Relaxed structures: Cm InGa3N4(010) [wurtzite (11-20)] on F-43m AlP(110)

2 cells of InGa3N4(010) on 6 of AlP(110), with [101] along [001]; the film is strained by +2.6% and +2.0% in the plane and −1.3% along its normal. The learned potential PET-MAD placed the film on the substrate, for up to three pairs of terminations. DFT then relaxed up to 6 Å on each side of the interface, with the rest of the substrate held and the rest of the film rigid, and the same atoms of each slab alone.

The interface (60 Al, 84 Ga, 28 In, 112 N and 60 P atoms), relaxed in r2SCAN+rVV10:
344
Lattice="0 10.9272 0 -11.59 0 0 0 0 53.76" pbc="T T F"
P -7.732 1.223 6.756
P -3.868 1.223 6.756
P -0.005 1.223 6.756
P -7.732 6.686 6.756
P -3.868 6.686 6.756
P -0.005 6.686 6.756
Al -9.663 2.326 7.364
Al -5.799 2.326 7.364
Al -1.936 2.326 7.364
Al -9.663 7.79 7.364
Al -5.799 7.79 7.364
Al -1.936 7.79 7.364
Al -7.728 0.003 8.778
Al -3.864 0.003 8.778
Al -0.001 0.003 8.778
Al -7.728 5.467 8.778
Al -3.864 5.467 8.778
Al -0.001 5.467 8.778
P -9.66 4.099 8.873
P -5.797 4.099 8.873
P -1.934 4.099 8.873
P -9.66 9.562 8.873
P -5.797 9.562 8.873
P -1.934 9.562 8.873
P -7.727 1.342 10.771
P -3.863 1.342 10.771
P 0 1.342 10.771
Al -9.657 2.717 10.81
Al -5.794 2.717 10.81
Al -1.93 2.717 10.81
P -7.727 6.806 10.771
P -3.863 6.806 10.771
P 0 6.806 10.771
Al -9.657 8.181 10.81
Al -5.794 8.181 10.81
Al -1.93 8.181 10.81
Al -7.727 0 12.718
Al -3.863 0 12.718
Al 0 0 12.718
P -9.658 4.098 12.718
P -5.795 4.098 12.718
P -1.932 4.098 12.718
Al -7.727 5.464 12.718
Al -3.863 5.464 12.718
Al 0 5.464 12.718
P -9.658 9.561 12.718
P -5.795 9.561 12.718
P -1.932 9.561 12.718
P -7.727 1.366 14.65
P -3.863 1.366 14.65
P 0 1.366 14.65
Al -9.658 2.732 14.65
Al -5.795 2.732 14.65
Al -1.932 2.732 14.65
P -7.727 6.83 14.65
P -3.863 6.83 14.65
P 0 6.83 14.65
Al -9.658 8.195 14.65
Al -5.795 8.195 14.65
Al -1.932 8.195 14.65
Al -7.727 0 16.581
Al -3.863 0 16.581
Al 0 0 16.581
P -9.658 4.098 16.581
P -5.795 4.098 16.581
P -1.932 4.098 16.581
Al -7.727 5.464 16.581
Al -3.863 5.464 16.581
Al 0 5.464 16.581
P -9.658 9.561 16.581
P -5.795 9.561 16.581
P -1.932 9.561 16.581
P -7.727 1.366 18.513
P -3.863 1.366 18.513
P 0 1.366 18.513
Al -9.658 2.732 18.513
Al -5.795 2.732 18.513
Al -1.932 2.732 18.513
P -7.727 6.83 18.513
P -3.863 6.83 18.513
P 0 6.83 18.513
Al -9.658 8.195 18.513
Al -5.795 8.195 18.513
Al -1.932 8.195 18.513
P -5.814 4.143 20.39
P -1.942 4.129 20.369
Al -11.557 5.419 20.421
Al -7.774 5.462 20.449
Al -3.884 5.504 20.448
P -5.796 9.618 20.435
P -1.934 9.622 20.4
Al -11.521 10.878 20.445
Al -7.788 10.891 20.425
Al -3.871 0.07 20.548
P -9.659 4.048 20.488
P -9.653 9.461 20.557
Al -1.867 2.607 22.13
Al -1.929 7.993 22.086
Al -5.833 2.707 22.221
Al -5.786 8.105 22.232
P -7.779 1.415 22.294
P -11.511 1.314 22.4
P -11.551 6.749 22.352
P -7.75 6.835 22.377
P -3.88 6.751 22.387
P -3.866 1.428 22.637
Al -9.681 2.844 22.551
Al -9.701 8.178 22.665
P -1.611 3.947 23.972
P -1.724 9.266 24.007
Al -7.432 0.227 24.237
P -6.025 3.868 24.255
P -5.985 9.341 24.273
Al -0.509 0.233 24.407
Al -7.447 5.656 24.387
Al -3.797 3.327 24.502
Al -0.35 5.789 24.485
P -9.588 4.235 24.622
P -9.693 9.927 24.616
Al -3.833 8.557 24.795
In -9.624 6.827 25.589
In -3.509 5.971 25.729
N -7.305 1.039 25.92
N -1.43 1.022 25.884
N -9.155 3.349 26.038
N -1.234 6.426 26.034
Ga -7.229 2.981 26.101
Ga -1.526 3.03 26.146
N -7.349 6.495 26.058
Ga -7.14 8.408 26.112
Ga -1.412 8.352 26.168
N -9.087 9.307 26.227
N -3.395 3.586 26.277
Ga -3.094 0.153 26.378
Ga -9.074 0.489 26.353
N -3.288 9.191 26.487
In -6.217 0.219 27.565
Ga -6.343 5.75 27.606
N -4.538 6.491 27.637
N -10.285 6.595 27.645
In -0.431 0.273 27.663
N -4.221 0.983 27.676
Ga -4.4 2.991 27.745
Ga -10.157 3.052 27.67
N -6.298 3.681 27.711
N -0.455 3.7 27.679
Ga -0.453 5.761 27.672
N -0.465 9.065 27.723
N -10.074 1.06 27.813
Ga -4.411 8.42 27.846
Ga -10.184 8.54 27.802
N -6.285 9.021 27.754
N -7.331 1.048 29.214
N -1.582 1.059 29.25
In -9.184 5.73 29.207
In -3.422 5.696 29.228
Ga -3.357 0.261 29.334
Ga -7.278 3.023 29.299
Ga -1.478 3.028 29.301
N -3.388 3.548 29.336
N -9.187 3.575 29.3
N -7.17 6.419 29.286
N -1.388 6.414 29.279
Ga -7.259 8.39 29.319
Ga -1.469 8.394 29.316
N -9.143 9.185 29.335
Ga -9.11 0.292 29.351
N -3.35 9.152 29.378
In -6.289 0.236 30.897
In -0.494 0.236 30.897
N -10.067 0.952 30.897
N -4.272 0.952 30.897
Ga -10.156 2.938 30.898
Ga -4.361 2.938 30.898
N -6.26 3.686 30.898
N -0.465 3.686 30.898
Ga -6.266 5.74 30.898
Ga -0.471 5.74 30.898
N -10.28 6.52 30.897
N -4.485 6.52 30.897
Ga -10.157 8.476 30.898
Ga -4.362 8.476 30.898
N -6.286 9.008 30.898
N -0.491 9.008 30.898
Ga -9.164 0.277 32.508
Ga -3.369 0.277 32.508
N -7.383 1.056 32.507
N -1.588 1.056 32.507
Ga -7.259 3.012 32.508
Ga -1.464 3.012 32.508
N -9.184 3.545 32.508
N -3.389 3.545 32.508
In -9.187 5.699 32.507
In -3.391 5.699 32.507
N -7.169 6.415 32.507
N -1.374 6.415 32.507
Ga -7.259 8.402 32.508
Ga -1.464 8.402 32.508
N -9.158 9.15 32.508
N -3.362 9.15 32.508
In -6.289 0.236 34.117
In -0.494 0.236 34.117
N -10.067 0.952 34.117
N -4.272 0.952 34.117
Ga -10.156 2.938 34.118
Ga -4.361 2.938 34.118
N -6.26 3.686 34.118
N -0.465 3.686 34.118
Ga -6.266 5.74 34.118
Ga -0.471 5.74 34.118
N -10.28 6.52 34.117
N -4.485 6.52 34.117
Ga -10.157 8.476 34.118
Ga -4.362 8.476 34.118
N -6.286 9.008 34.118
N -0.491 9.008 34.118
Ga -9.164 0.277 35.728
Ga -3.369 0.277 35.728
N -7.383 1.056 35.727
N -1.588 1.056 35.727
Ga -7.259 3.012 35.728
Ga -1.464 3.012 35.728
N -9.184 3.545 35.728
N -3.389 3.545 35.728
In -9.187 5.699 35.727
In -3.391 5.699 35.727
N -7.169 6.415 35.727
N -1.374 6.415 35.727
Ga -7.259 8.402 35.728
Ga -1.464 8.402 35.728
N -9.158 9.15 35.728
N -3.362 9.15 35.728
In -6.289 0.236 37.337
In -0.494 0.236 37.337
N -10.067 0.952 37.337
N -4.272 0.952 37.337
Ga -10.156 2.938 37.338
Ga -4.361 2.938 37.338
N -6.26 3.686 37.338
N -0.465 3.686 37.338
Ga -6.266 5.74 37.338
Ga -0.471 5.74 37.338
N -10.28 6.52 37.337
N -4.485 6.52 37.337
Ga -10.157 8.476 37.338
Ga -4.362 8.476 37.338
N -6.286 9.008 37.338
N -0.491 9.008 37.338
Ga -9.164 0.277 38.948
Ga -3.369 0.277 38.948
N -7.383 1.056 38.947
N -1.588 1.056 38.947
Ga -7.259 3.012 38.948
Ga -1.464 3.012 38.948
N -9.184 3.545 38.948
N -3.389 3.545 38.948
In -9.187 5.699 38.947
In -3.391 5.699 38.947
N -7.169 6.415 38.947
N -1.374 6.415 38.947
Ga -7.259 8.402 38.948
Ga -1.464 8.402 38.948
N -9.158 9.15 38.948
N -3.362 9.15 38.948
In -6.289 0.236 40.557
In -0.494 0.236 40.557
N -10.067 0.952 40.557
N -4.272 0.952 40.557
Ga -10.156 2.938 40.558
Ga -4.361 2.938 40.558
N -6.26 3.686 40.558
N -0.465 3.686 40.558
Ga -6.266 5.74 40.558
Ga -0.471 5.74 40.558
N -10.28 6.52 40.557
N -4.485 6.52 40.557
Ga -10.157 8.476 40.557
Ga -4.362 8.476 40.557
N -6.286 9.008 40.558
N -0.491 9.008 40.558
Ga -9.164 0.277 42.168
Ga -3.369 0.277 42.168
N -7.383 1.056 42.167
N -1.588 1.056 42.167
Ga -7.259 3.012 42.167
Ga -1.464 3.012 42.167
N -9.184 3.545 42.168
N -3.389 3.545 42.168
In -9.187 5.699 42.167
In -3.391 5.699 42.167
N -7.169 6.415 42.167
N -1.374 6.415 42.167
Ga -7.259 8.402 42.168
Ga -1.464 8.402 42.168
N -9.158 9.15 42.168
N -3.362 9.15 42.168
Ga -10.158 2.937 43.729
Ga -4.363 2.937 43.729
N -6.261 3.674 43.74
N -0.466 3.674 43.74
Ga -6.246 5.73 43.746
Ga -0.451 5.73 43.746
Ga -10.179 8.468 43.735
Ga -4.384 8.468 43.735
In -6.305 0.25 43.802
In -0.51 0.25 43.802
N -10.064 0.946 43.782
N -4.269 0.946 43.782
N -10.251 6.504 43.819
N -4.456 6.504 43.819
N -6.304 9.017 43.761
N -0.509 9.017 43.761
N -9.15 3.576 45.333
N -3.356 3.576 45.333
Ga -9.183 0.289 45.449
Ga -3.388 0.289 45.449
Ga -7.273 3.017 45.385
Ga -1.478 3.017 45.385
N -7.151 6.441 45.375
N -1.356 6.441 45.375
Ga -7.29 8.428 45.403
Ga -1.496 8.428 45.403
N -9.185 9.15 45.396
N -3.389 9.15 45.396
N -7.396 1.054 45.487
N -1.601 1.054 45.487
In -9.136 5.718 45.511
In -3.341 5.718 45.511
Ga -10.356 2.862 46.651
Ga -4.561 2.862 46.651
Ga -6.032 5.626 46.718
Ga -0.237 5.626 46.718
Ga -10.401 8.312 46.691
Ga -4.606 8.312 46.691
N -6.184 3.775 46.799
N -0.389 3.775 46.799
N -6.301 9.045 46.926
N -0.506 9.045 46.926
In -6.166 0.158 46.969
In -0.371 0.158 46.969
N -10.103 1.064 46.969
N -4.308 1.064 46.969
N -10.25 6.52 47.117
N -4.455 6.52 47.117

The strained slab of Cm InGa3N4(010) [wurtzite (11-20)] alone (84 Ga, 28 In and 112 N atoms), relaxed in r2SCAN+rVV10:
224
Lattice="0 10.9272 0 -11.59 0 0 0 0 34.56" pbc="T T F"
N -7.379 1.012 6.692
N -1.584 1.012 6.692
In -9.106 5.576 6.813
In -3.311 5.576 6.813
N -9.221 3.536 6.9
N -3.426 3.536 6.9
N -7.242 6.47 6.853
N -1.447 6.47 6.853
N -9.105 9.191 7.021
N -3.309 9.191 7.021
Ga -8.955 0.115 7.096
Ga -3.16 0.115 7.096
Ga -7.529 2.801 7.132
Ga -1.734 2.801 7.132
Ga -7.487 8.267 7.17
Ga -1.692 8.267 7.17
In -6.264 0.206 8.299
In -0.469 0.206 8.299
N -10.321 6.468 8.317
N -4.526 6.468 8.317
N -10.076 0.935 8.44
N -4.281 0.935 8.44
Ga -10.213 2.921 8.416
Ga -4.418 2.921 8.416
N -6.308 3.643 8.428
N -0.512 3.643 8.428
Ga -6.314 5.703 8.367
Ga -0.519 5.703 8.367
Ga -10.198 8.429 8.426
Ga -4.403 8.429 8.426
N -6.277 8.995 8.482
N -0.482 8.995 8.482
N -7.381 0.996 9.993
N -1.587 0.996 9.993
In -9.229 5.669 9.998
In -3.433 5.668 9.998
N -7.192 6.364 10.038
N -1.397 6.364 10.038
Ga -9.17 0.221 10.063
Ga -3.375 0.221 10.063
Ga -7.31 2.96 10.077
Ga -1.515 2.96 10.077
N -9.227 3.509 10.061
N -3.432 3.509 10.061
Ga -7.282 8.354 10.082
Ga -1.487 8.354 10.082
N -9.183 9.089 10.077
N -3.388 9.089 10.077
In -6.314 0.189 11.644
In -0.519 0.189 11.644
N -10.092 0.904 11.645
N -4.297 0.904 11.645
Ga -10.181 2.891 11.645
Ga -4.386 2.891 11.645
N -6.285 3.639 11.645
N -0.49 3.639 11.645
Ga -6.291 5.693 11.645
Ga -0.496 5.693 11.645
N -10.305 6.473 11.644
N -4.51 6.473 11.644
Ga -10.182 8.428 11.645
Ga -4.387 8.428 11.645
N -6.311 8.961 11.645
N -0.516 8.961 11.645
Ga -9.189 0.229 13.255
Ga -3.394 0.229 13.255
N -7.408 1.009 13.254
N -1.613 1.009 13.254
Ga -7.284 2.965 13.255
Ga -1.489 2.965 13.255
N -9.209 3.498 13.255
N -3.414 3.498 13.255
In -9.212 5.652 13.254
In -3.416 5.652 13.254
N -7.194 6.368 13.255
N -1.399 6.368 13.255
Ga -7.284 8.355 13.255
Ga -1.489 8.355 13.255
N -9.183 9.102 13.255
N -3.388 9.102 13.255
In -6.314 0.189 14.864
In -0.519 0.189 14.864
N -10.092 0.904 14.865
N -4.297 0.904 14.865
Ga -10.181 2.891 14.865
Ga -4.386 2.891 14.865
N -6.285 3.639 14.865
N -0.49 3.639 14.865
Ga -6.291 5.693 14.865
Ga -0.496 5.693 14.865
N -10.305 6.473 14.864
N -4.51 6.473 14.864
Ga -10.182 8.428 14.865
Ga -4.387 8.428 14.865
N -6.311 8.961 14.865
N -0.516 8.961 14.865
Ga -9.189 0.229 16.475
Ga -3.394 0.229 16.475
N -7.408 1.009 16.474
N -1.613 1.009 16.474
Ga -7.284 2.965 16.475
Ga -1.489 2.965 16.475
N -9.209 3.498 16.475
N -3.414 3.498 16.475
In -9.212 5.652 16.474
In -3.416 5.652 16.474
N -7.194 6.368 16.475
N -1.399 6.368 16.475
Ga -7.284 8.355 16.475
Ga -1.489 8.355 16.475
N -9.183 9.102 16.475
N -3.388 9.102 16.475
In -6.314 0.189 18.084
In -0.519 0.189 18.084
N -10.092 0.904 18.085
N -4.297 0.904 18.085
Ga -10.181 2.891 18.085
Ga -4.386 2.891 18.085
N -6.285 3.639 18.085
N -0.49 3.639 18.085
Ga -6.291 5.693 18.085
Ga -0.496 5.693 18.085
N -10.305 6.473 18.084
N -4.51 6.473 18.084
Ga -10.182 8.428 18.085
Ga -4.387 8.428 18.085
N -6.311 8.961 18.085
N -0.516 8.961 18.085
Ga -9.189 0.229 19.695
Ga -3.394 0.229 19.695
N -7.408 1.009 19.694
N -1.613 1.009 19.694
Ga -7.284 2.965 19.695
Ga -1.489 2.965 19.695
N -9.209 3.498 19.695
N -3.414 3.498 19.695
In -9.212 5.652 19.694
In -3.416 5.652 19.694
N -7.194 6.368 19.695
N -1.399 6.368 19.695
Ga -7.284 8.355 19.695
Ga -1.489 8.355 19.695
N -9.183 9.102 19.695
N -3.388 9.102 19.695
In -6.314 0.189 21.304
In -0.519 0.189 21.304
N -10.092 0.904 21.305
N -4.297 0.904 21.305
Ga -10.181 2.891 21.305
Ga -4.386 2.891 21.305
N -6.285 3.639 21.305
N -0.49 3.639 21.305
Ga -6.291 5.693 21.305
Ga -0.496 5.693 21.305
N -10.305 6.473 21.304
N -4.51 6.473 21.304
Ga -10.182 8.428 21.305
Ga -4.387 8.428 21.305
N -6.311 8.961 21.305
N -0.516 8.961 21.305
Ga -9.189 0.229 22.915
Ga -3.394 0.229 22.915
N -7.408 1.009 22.914
N -1.613 1.009 22.914
Ga -7.284 2.965 22.915
Ga -1.489 2.965 22.915
N -9.209 3.498 22.915
N -3.414 3.498 22.915
In -9.212 5.652 22.914
In -3.416 5.652 22.914
N -7.194 6.368 22.915
N -1.399 6.368 22.915
Ga -7.284 8.355 22.915
Ga -1.489 8.355 22.915
N -9.183 9.102 22.915
N -3.388 9.102 22.915
In -6.33 0.202 24.549
In -0.535 0.202 24.549
N -10.089 0.899 24.529
N -4.294 0.899 24.529
Ga -10.183 2.889 24.476
Ga -4.388 2.889 24.476
N -6.286 3.627 24.488
N -0.491 3.627 24.488
Ga -6.271 5.683 24.493
Ga -0.476 5.683 24.493
Ga -10.204 8.421 24.482
Ga -4.409 8.421 24.482
N -6.329 8.97 24.508
N -0.534 8.97 24.508
N -10.276 6.457 24.566
N -4.481 6.457 24.566
Ga -7.298 2.97 26.132
Ga -1.503 2.97 26.132
N -9.176 3.528 26.08
N -3.381 3.528 26.08
N -7.176 6.394 26.122
N -1.381 6.394 26.122
N -9.21 9.102 26.143
N -3.415 9.102 26.143
Ga -9.208 0.242 26.196
Ga -3.413 0.242 26.196
N -7.421 1.007 26.234
N -1.626 1.007 26.234
Ga -7.316 8.38 26.15
Ga -1.521 8.38 26.15
In -9.161 5.67 26.258
In -3.366 5.67 26.258
Ga -10.381 2.815 27.398
Ga -4.586 2.815 27.398
Ga -10.426 8.264 27.438
Ga -4.631 8.264 27.438
N -6.209 3.728 27.546
N -0.414 3.728 27.546
Ga -6.057 5.578 27.465
Ga -0.262 5.578 27.465
In -6.191 0.11 27.717
In -0.396 0.11 27.717
N -10.128 1.016 27.716
N -4.333 1.016 27.716
N -6.326 8.997 27.674
N -0.531 8.997 27.674
N -10.275 6.473 27.865
N -4.48 6.473 27.865
